Relaxed structures from a DFT study of As on Ga's site next to N on As's site in GaAs (F-43m)

They can include metastable forms, forms that only their symmetry keeps from distorting, and reference structures, such as a clean host or a free molecule. Many lattices were held, and may come from another functional. Learned potentials proposed many of the starting structures, and made any amorphous part.

A supercell with the defect (108 As, 107 Ga and 1 N atoms), relaxed in r2SCAN:
216
Lattice="0 0 -17.0037 17.0042 0 0 0 -17.0043 0" pbc="T T T"
Ga 14.19 -8.468 -16.968
Ga 0.016 -5.658 -16.999
Ga 11.373 -5.647 -16.968
Ga 14.181 -2.818 -16.999
As 9.938 -12.624 -15.697
As 7.214 -9.9 -15.698
As 1.421 -15.576 -15.593
As 7.097 -15.554 -15.616
As 12.742 -15.566 -15.599
As 4.285 -12.742 -15.617
As 15.575 -12.741 -15.594
As 1.42 -9.919 -15.589
As 12.774 -9.882 -15.566
As 4.272 -7.096 -15.598
As 9.959 -7.065 -15.566
As 15.618 -7.064 -15.566
As 7.098 -4.264 -15.593
As 1.433 -4.247 -15.584
As 12.775 -4.22 -15.565
As 4.262 -1.414 -15.593
As 9.92 -1.414 -15.589
As 15.592 -1.4 -15.584
Ga 8.508 -16.984 -14.187
Ga 14.166 -16.983 -14.174
Ga 5.676 -14.163 -14.179
Ga 16.997 -14.161 -14.183
Ga 11.323 -14.094 -14.243
Ga 2.856 -11.332 -14.187
Ga 8.504 -11.335 -14.194
Ga 14.17 -11.32 -14.17
Ga 0.016 -8.499 -14.159
Ga 5.745 -8.517 -14.244
Ga 2.855 -5.673 -14.174
Ga 8.52 -5.67 -14.17
Ga 14.185 -5.655 -14.155
Ga 0.008 -2.827 -14.17
Ga 5.678 -2.842 -14.183
Ga 11.341 -2.818 -14.159
Ga 2.835 0.001 -14.18
Ga 11.373 -8.468 -14.149
As 4.253 -15.586 -12.766
As 15.586 -15.576 -12.755
As 9.928 -15.545 -12.794
As 1.418 -12.745 -12.768
As 7.091 -12.747 -12.762
As 12.746 -12.741 -12.765
As 4.293 -9.911 -12.794
As 9.926 -9.912 -12.767
As 7.097 -7.093 -12.766
As 4.262 -4.253 -12.755
As 1.421 -1.413 -12.754
As 7.094 -1.416 -12.768
As 15.591 -9.911 -12.749
As 1.433 -7.083 -12.748
As 12.775 -7.064 -12.722
As 9.927 -4.248 -12.749
As 15.598 -4.241 -12.743
As 12.756 -1.4 -12.748
Ga 2.825 -14.172 -11.354
Ga 5.667 -0.01 -11.353
Ga 11.331 -16.978 -11.349
Ga 16.999 -17.002 -11.341
Ga 8.504 -14.168 -11.349
Ga 14.158 -14.161 -11.343
Ga 5.671 -11.335 -11.349
Ga 11.333 -11.326 -11.344
Ga 17.002 -11.332 -11.338
Ga 2.86 -8.509 -11.349
Ga 8.513 -8.506 -11.344
Ga 14.181 -8.499 -11.32
Ga 0.008 -5.669 -11.328
Ga 5.678 -5.682 -11.343
Ga 11.341 -5.658 -11.32
Ga 2.837 -2.839 -11.341
Ga 8.507 -2.837 -11.337
Ga 14.17 -2.827 -11.328
As 1.411 -15.586 -9.925
As 7.085 -15.597 -9.938
As 12.747 -15.576 -9.915
As 4.241 -12.753 -9.938
As 9.919 -12.751 -9.925
As 15.572 -12.745 -9.918
As 1.414 -9.915 -9.922
As 7.087 -9.92 -9.925
As 12.751 -9.919 -9.916
As 4.262 -7.092 -9.916
As 9.92 -7.087 -9.916
As 15.592 -7.083 -9.903
As 1.421 -4.252 -9.915
As 7.093 -4.267 -9.918
As 12.756 -4.246 -9.903
As 4.252 -1.423 -9.925
As 9.924 -1.419 -9.922
As 15.586 -1.413 -9.915
Ga 5.644 -14.195 -8.54
Ga 11.328 -14.159 -8.496
Ga 16.987 -14.172 -8.511
Ga 2.821 -11.344 -8.515
Ga 8.5 -11.339 -8.514
Ga 14.153 -11.332 -8.481
Ga 5.68 -8.511 -8.495
Ga 11.335 -8.504 -8.497
Ga 16.992 -8.509 -8.476
Ga 2.835 -5.679 -8.501
Ga 8.508 -5.686 -8.48
Ga 14.166 -5.673 -8.481
Ga 5.667 -2.854 -8.512
Ga 11.331 -2.847 -8.476
Ga 17 -2.839 -8.499
Ga 2.823 -0.012 -8.513
Ga 8.495 -0.015 -8.515
Ga 14.16 0.001 -8.501
As 4.239 -15.6 -7.097
As 9.914 -15.599 -7.097
As 15.575 -15.586 -7.083
As 1.398 -12.753 -7.095
As 7.061 -12.778 -7.134
As 12.723 -12.742 -7.051
As 4.24 -9.925 -7.096
As 9.913 -9.925 -7.085
As 1.421 -7.092 -7.074
As 12.743 -7.096 -7.065
As 4.253 -4.265 -7.083
As 15.586 -4.253 -7.074
As 1.412 -1.423 -7.084
As 7.085 -1.438 -7.096
As 12.747 -1.414 -7.074
As 15.546 -9.911 -7.043
As 7.098 -7.115 -7.05
As 9.928 -4.291 -7.044
Ga 11.328 -16.999 -5.656
Ga 2.796 -14.195 -5.692
Ga 8.428 -14.229 -5.725
Ga 14.162 -14.163 -5.66
Ga 5.614 -11.41 -5.722
Ga 16.991 -11.335 -5.665
Ga 2.841 -8.511 -5.656
Ga 5.677 -5.678 -5.66
Ga 16.997 -5.682 -5.658
Ga 2.825 -2.853 -5.669
Ga 8.504 -2.849 -5.664
Ga 14.158 -2.842 -5.658
Ga 5.644 -0.042 -5.693
Ga 16.987 -0.01 -5.669
Ga 11.309 -11.308 -5.624
Ga 8.533 -8.529 -5.622
Ga 14.097 -8.516 -5.592
Ga 11.325 -5.74 -5.593
As 1.398 -15.597 -4.251
As 7.06 -15.639 -4.276
As 4.202 -12.778 -4.275
As 9.824 -12.803 -4.301
As 7.043 -10.015 -4.294
As 4.241 -1.437 -4.251
As 12.724 -15.554 -4.239
As 15.578 -12.747 -4.245
As 1.411 -9.92 -4.249
As 4.287 -7.115 -4.238
As 15.575 -7.092 -4.239
As 1.418 -4.267 -4.243
As 7.092 -4.261 -4.244
As 12.747 -4.263 -4.239
As 9.919 -1.423 -4.249
As 15.572 -1.416 -4.243
As 12.642 -9.899 -4.122
As 9.944 -7.193 -4.123
Ga 5.611 -14.23 -2.909
Ga 14.153 -16.984 -2.828
Ga 16.991 -14.168 -2.833
Ga 11.31 -14.126 -2.806
Ga 2.823 -11.339 -2.836
As 8.557 -11.291 -2.779
Ga 14.146 -11.334 -2.833
Ga 5.715 -8.529 -2.804
Ga 16.996 -8.506 -2.823
Ga 2.856 -5.687 -2.828
Ga 8.505 -5.694 -2.832
Ga 14.171 -5.669 -2.817
Ga -0.001 -2.837 -2.829
Ga 5.672 -2.849 -2.832
Ga 11.333 -2.843 -2.823
Ga 2.821 -0.015 -2.841
Ga 8.5 -0.012 -2.836
Ga 11.211 -8.627 -2.462
As 7.035 -12.803 -1.513
As 4.239 -15.599 -1.422
As 9.914 -15.586 -1.423
As 15.546 -15.545 -1.409
As 1.411 -12.751 -1.418
As 12.643 -12.623 -1.397
As 4.252 -9.925 -1.423
As 15.573 -9.912 -1.411
As 7.214 -7.194 -1.393
As 1.42 -7.088 -1.417
As 12.774 -7.064 -1.379
As 4.292 -4.292 -1.408
As 9.926 -4.265 -1.41
As 15.591 -4.247 -1.409
As 1.414 -1.419 -1.412
As 7.087 -1.423 -1.417
As 12.751 -1.414 -1.416
N 10.284 -9.551 -1.052
Ga 11.209 -10.964 -0.126
Ga 8.875 -8.627 -0.125
Ga 5.68 -16.999 -0.008
Ga 11.335 -17 -0.001
Ga 16.991 -16.978 -0.006
Ga 2.84 -14.159 -0.008
Ga 8.53 -14.127 -0.026
Ga 14.097 -14.094 -0.014
Ga 5.712 -11.309 -0.028
Ga 16.996 -11.325 -0.004
Ga 2.839 -8.504 -0.001
Ga 5.744 -5.741 -0.012
Ga 2.86 -2.847 -0.006
Ga 8.514 -2.843 -0.003

A supercell with the defect (107 As, 108 Ga and 1 N atoms), relaxed in r2SCAN:
216
Lattice="0 0 -17.0037 17.0042 0 0 0 -17.0043 0" pbc="T T T"
Ga 8.487 -14.168 -16.999
Ga 5.672 -11.352 -16.999
Ga 2.831 -2.819 -17
Ga 0.016 -0.004 -16.999
As 1.5 -15.588 -15.669
As 7.002 -15.586 -15.669
As 4.253 -12.836 -15.668
As 4.249 -1.334 -15.669
As 12.753 -15.587 -15.589
As 9.915 -12.756 -15.588
As 15.596 -12.761 -15.595
As 1.426 -9.928 -15.594
As 7.083 -9.924 -15.588
As 12.754 -9.923 -15.591
As 4.251 -7.085 -15.589
As 9.916 -7.085 -15.591
As 15.591 -7.086 -15.591
As 1.419 -4.247 -15.589
As 7.077 -4.241 -15.595
As 12.753 -4.247 -15.591
As 9.91 -1.409 -15.595
As 15.592 -1.415 -15.588
Ga 8.448 -17.002 -14.224
Ga 14.176 -17.002 -14.173
Ga 0.055 -14.173 -14.223
Ga 5.672 -14.168 -14.183
Ga 11.331 -14.174 -14.173
Ga 2.837 -11.391 -14.223
Ga 8.502 -11.337 -14.17
Ga 14.176 -11.342 -14.174
Ga 0.005 -8.508 -14.174
Ga 5.665 -8.508 -14.173
Ga 11.337 -8.502 -14.173
Ga 2.838 -5.663 -14.174
Ga 8.497 -5.663 -14.175
Ga 14.17 -5.669 -14.173
Ga 0.001 -2.834 -14.17
Ga 5.665 -2.78 -14.224
Ga 11.331 -2.829 -14.175
Ga 2.831 -0.003 -14.184
As 4.251 -15.588 -12.763
As 9.888 -15.592 -12.784
As 15.619 -15.583 -12.784
As 1.425 -12.761 -12.762
As 7.083 -12.755 -12.757
As 12.754 -12.758 -12.756
As 4.246 -9.951 -12.784
As 9.919 -9.92 -12.753
As 15.59 -9.921 -12.755
As 1.421 -7.086 -12.756
As 7.081 -7.085 -12.756
As 12.753 -7.085 -12.754
As 15.588 -4.251 -12.753
As 4.256 -4.22 -12.784
As 9.917 -4.249 -12.755
As 1.419 -1.415 -12.757
As 7.077 -1.409 -12.762
As 12.753 -1.413 -12.756
Ga 0.005 -17.002 -11.341
Ga 5.663 -16.999 -11.339
Ga 11.324 -17.001 -11.349
Ga 2.84 -14.176 -11.339
Ga 8.498 -14.174 -11.341
Ga 14.184 -14.175 -11.349
Ga 0.005 -11.342 -11.341
Ga 5.666 -11.341 -11.341
Ga 11.337 -11.34 -11.335
Ga 2.839 -8.516 -11.349
Ga 8.499 -8.502 -11.335
Ga 14.172 -8.504 -11.337
Ga 0.004 -5.669 -11.335
Ga 5.665 -5.655 -11.349
Ga 11.336 -5.667 -11.337
Ga 2.838 -2.83 -11.341
Ga 8.498 -2.829 -11.341
Ga 14.17 -2.831 -11.335
As 1.42 -15.588 -9.919
As 7.083 -15.588 -9.919
As 12.753 -15.587 -9.919
As 4.251 -12.756 -9.919
As 9.916 -12.758 -9.918
As 15.591 -12.758 -9.92
As 1.421 -9.923 -9.92
As 7.081 -9.923 -9.918
As 12.753 -9.921 -9.919
As 4.251 -7.085 -9.919
As 9.918 -7.085 -9.919
As 15.589 -7.085 -9.919
As 1.421 -4.248 -9.919
As 7.081 -4.248 -9.92
As 12.753 -4.25 -9.919
As 4.251 -1.415 -9.919
As 9.916 -1.413 -9.919
As 15.591 -1.413 -9.918
Ga 2.841 -16.999 -8.498
Ga 8.499 -17.002 -8.496
Ga 14.184 -17.001 -8.488
Ga 0.004 -14.174 -8.496
Ga 5.663 -14.177 -8.498
Ga 11.323 -14.175 -8.488
Ga 2.838 -11.341 -8.496
Ga 8.498 -11.342 -8.496
Ga 14.17 -11.34 -8.502
Ga 0.004 -8.502 -8.502
Ga 5.665 -8.516 -8.488
Ga 11.336 -8.504 -8.5
Ga 2.839 -5.655 -8.488
Ga 8.499 -5.669 -8.502
Ga 14.172 -5.667 -8.5
Ga 0.005 -2.83 -8.496
Ga 5.666 -2.831 -8.496
Ga 11.337 -2.831 -8.502
As 4.251 -15.587 -7.074
As 9.888 -15.582 -7.053
As 15.618 -15.593 -7.053
As 1.419 -12.755 -7.081
As 7.077 -12.761 -7.076
As 12.753 -12.758 -7.081
As 4.256 -9.95 -7.054
As 9.917 -9.921 -7.083
As 15.587 -9.919 -7.085
As 1.421 -7.085 -7.081
As 7.081 -7.086 -7.081
As 12.753 -7.085 -7.083
As 9.919 -4.251 -7.085
As 4.246 -4.22 -7.054
As 15.589 -4.249 -7.083
As 1.425 -1.409 -7.076
As 7.083 -1.415 -7.081
As 12.754 -1.413 -7.081
Ga 11.331 -17.002 -5.663
Ga 2.831 -14.167 -5.652
Ga 14.176 -14.174 -5.663
Ga 0.001 -11.337 -5.667
Ga 11.331 -11.342 -5.663
Ga 2.838 -8.508 -5.663
Ga 8.498 -8.508 -5.662
Ga 14.17 -8.502 -5.664
Ga 0.005 -5.663 -5.663
Ga 5.666 -5.663 -5.663
Ga 11.337 -5.669 -5.664
Ga 8.502 -2.834 -5.667
Ga 14.176 -2.83 -5.663
Ga 5.672 -0.004 -5.652
Ga 8.448 -14.173 -5.613
Ga 5.667 -11.39 -5.614
Ga 2.836 -2.781 -5.614
Ga 0.054 0 -5.614
As 1.497 -15.586 -4.17
As 7.003 -15.588 -4.169
As 12.753 -15.587 -4.248
As 4.25 -12.833 -4.17
As 9.91 -12.761 -4.243
As 15.591 -12.755 -4.249
As 1.419 -9.923 -4.249
As 7.077 -9.928 -4.243
As 12.753 -9.923 -4.246
As 4.251 -7.085 -4.248
As 9.916 -7.086 -4.246
As 15.591 -7.085 -4.247
As 1.425 -4.242 -4.243
As 7.083 -4.247 -4.249
As 12.754 -4.248 -4.246
As 9.915 -1.415 -4.249
As 15.596 -1.41 -4.243
As 4.252 -1.335 -4.17
Ga 14.174 -16.999 -2.828
Ga 0.015 -14.167 -2.836
Ga 11.333 -14.177 -2.828
Ga 2.831 -11.351 -2.836
Ga 8.449 -11.39 -2.831
Ga 14.176 -11.341 -2.83
Ga 0.005 -8.508 -2.83
Ga 5.663 -8.506 -2.827
Ga 11.323 -8.516 -2.829
Ga 2.84 -5.665 -2.828
Ga 8.498 -5.663 -2.83
Ga 14.184 -5.655 -2.829
Ga 0.054 -2.781 -2.831
Ga 5.671 -2.819 -2.837
Ga 11.331 -2.83 -2.83
Ga 8.487 -0.003 -2.837
Ga 3.054 -16.783 -2.614
Ga 5.447 -14.389 -2.614
N 4.25 -15.585 -1.42
As 9.908 -15.587 -1.417
As 15.598 -15.588 -1.417
As 1.499 -12.835 -1.417
As 7.004 -12.835 -1.415
As 12.753 -12.756 -1.417
As 9.888 -9.951 -1.422
As 15.619 -9.951 -1.411
As 4.251 -9.93 -1.416
As 1.42 -7.085 -1.417
As 7.083 -7.085 -1.417
As 12.753 -7.085 -1.417
As 4.251 -4.24 -1.417
As 9.887 -4.219 -1.412
As 15.619 -4.22 -1.422
As 12.753 -1.415 -1.417
As 1.499 -1.335 -1.416
As 7.002 -1.334 -1.419
Ga 5.445 -16.782 -0.223
Ga 3.057 -14.391 -0.222
Ga 11.333 -16.999 -0.006
Ga 14.174 -14.177 -0.006
Ga 0.056 -11.391 -0.001
Ga 11.331 -11.341 -0.003
Ga 2.841 -8.506 -0.005
Ga 8.498 -8.508 -0.003
Ga 14.185 -8.517 -0.004
Ga 0.005 -5.663 -0.003
Ga 5.663 -5.665 -0.006
Ga 11.323 -5.655 -0.004
Ga 8.448 -2.779 -0.002
Ga 14.176 -2.83 -0.003
